Relaxed structures: monolayer phosphorene on Zr(0001)

The learned potential PET-MAD placed the sheet on the contact. DFT then relaxed the sheet and the contact's outer planes.

The sheet on a slab of the contact (P24Zr40), relaxed in r2SCAN+rVV10:
64
Lattice="3.2866 4.5865 0 -13.1466 9.1731 0 0 0 26.013" pbc="T T F"
Zr -0.767 1.682 7.016
Zr 2.191 3.058 7.016
Zr -3.396 3.516 7.016
Zr -0.438 4.892 7.016
Zr -6.025 5.351 7.016
Zr -3.067 6.727 7.016
Zr -8.655 7.186 7.016
Zr -5.697 8.562 7.016
Zr -11.284 9.02 7.016
Zr -8.326 10.396 7.016
Zr 0 0 9.442
Zr -2.629 1.835 9.442
Zr 0.329 3.211 9.442
Zr -5.259 3.669 9.442
Zr -2.301 5.045 9.442
Zr -7.888 5.504 9.442
Zr -4.93 6.88 9.442
Zr -10.517 7.338 9.442
Zr -7.559 8.714 9.442
Zr -10.189 10.549 9.442
Zr -0.767 1.682 12.056
Zr 2.191 3.058 12.056
Zr -3.396 3.516 12.056
Zr -0.438 4.892 12.056
Zr -6.025 5.351 12.056
Zr -3.067 6.727 12.056
Zr -8.655 7.186 12.056
Zr -5.697 8.562 12.056
Zr -11.284 9.02 12.056
Zr -8.326 10.396 12.056
Zr 0.342 3.265 14.511
Zr -4.543 9.926 14.48
Zr -0.044 0.09 14.58
Zr 0.583 6.407 14.65
Zr -4.872 6.662 14.6
Zr -2.304 4.846 14.717
Zr -10.491 7.321 14.741
Zr -10.181 10.501 14.685
Zr -2.058 7.986 14.922
Zr -7.441 8.722 14.868
P -6.783 6.747 16.232
P 1.092 1.683 16.325
P -9.344 12.264 16.388
P -4.491 5.172 16.61
P -3.269 3.382 16.721
P 1.698 5.235 16.71
P -1.501 6.156 16.713
P -3.936 8.082 16.66
P -9.518 8.621 16.694
P -8.196 10.4 16.719
P -0.273 4.295 16.762
P -5.649 9.454 16.751
P -6.71 6.909 18.393
P -11.66 11.057 18.477
P -9.836 12.438 18.513
P -4.917 5.635 18.77
P -5.305 10.421 18.789
P -1.642 1.561 18.864
P -0.197 3.213 18.944
P -1.801 6.29 18.916
P -3.655 7.488 18.871
P -9.743 7.73 18.85
P -8.2 10.974 18.94
P -3.283 3.055 18.962

The sheet on a slab of the contact (P24Zr50), relaxed in r2SCAN+rVV10:
74
Lattice="3.2866 4.5865 0 -13.1466 9.1731 0 0 0 28.6203" pbc="T T F"
Zr 0 0 7.037
Zr -2.629 1.835 7.037
Zr 0.329 3.211 7.037
Zr -5.259 3.669 7.037
Zr -2.301 5.045 7.037
Zr -7.888 5.504 7.037
Zr -4.93 6.88 7.037
Zr -10.517 7.338 7.037
Zr -7.559 8.714 7.037
Zr -10.189 10.549 7.037
Zr -0.767 1.682 9.456
Zr 2.191 3.058 9.456
Zr -3.396 3.516 9.456
Zr -0.438 4.892 9.456
Zr -6.025 5.351 9.456
Zr -3.067 6.727 9.456
Zr -8.655 7.186 9.456
Zr -5.697 8.562 9.456
Zr -11.284 9.02 9.456
Zr -8.326 10.396 9.456
Zr 0 0 12.092
Zr -2.629 1.835 12.092
Zr 0.329 3.211 12.092
Zr -5.259 3.669 12.092
Zr -2.301 5.045 12.092
Zr -7.888 5.504 12.092
Zr -4.93 6.88 12.092
Zr -10.517 7.338 12.092
Zr -7.559 8.714 12.092
Zr -10.189 10.549 12.092
Zr -0.767 1.682 14.635
Zr 2.191 3.058 14.635
Zr -3.396 3.516 14.635
Zr -0.438 4.892 14.635
Zr -6.025 5.351 14.635
Zr -3.067 6.727 14.635
Zr -8.655 7.186 14.635
Zr -5.697 8.562 14.635
Zr -11.284 9.02 14.635
Zr -8.326 10.396 14.635
Zr 0.345 3.289 17.109
Zr -4.542 9.957 17.076
Zr -0.035 0.108 17.169
Zr 0.592 6.436 17.232
Zr -4.866 6.689 17.176
Zr -2.291 4.877 17.293
Zr -10.486 7.34 17.316
Zr -10.186 10.525 17.269
Zr -7.451 8.739 17.431
Zr -2.056 8.028 17.48
P -6.766 6.787 18.809
P 1.096 1.705 18.916
P -9.338 12.284 18.973
P -4.486 5.199 19.191
P -3.933 8.118 19.227
P -3.264 3.413 19.299
P 1.707 5.268 19.291
P -1.494 6.196 19.284
P -9.513 8.642 19.271
P -5.659 9.49 19.335
P -8.19 10.419 19.3
P -0.265 4.334 19.355
P -6.704 6.95 20.97
P -11.653 11.079 21.068
P -9.83 12.458 21.099
P -4.911 5.678 21.347
P -1.636 1.591 21.443
P -3.649 7.535 21.434
P -9.74 7.761 21.425
P -5.297 10.456 21.364
P -3.274 3.088 21.542
P -0.188 3.239 21.533
P -1.797 6.331 21.487
P -8.192 10.996 21.52
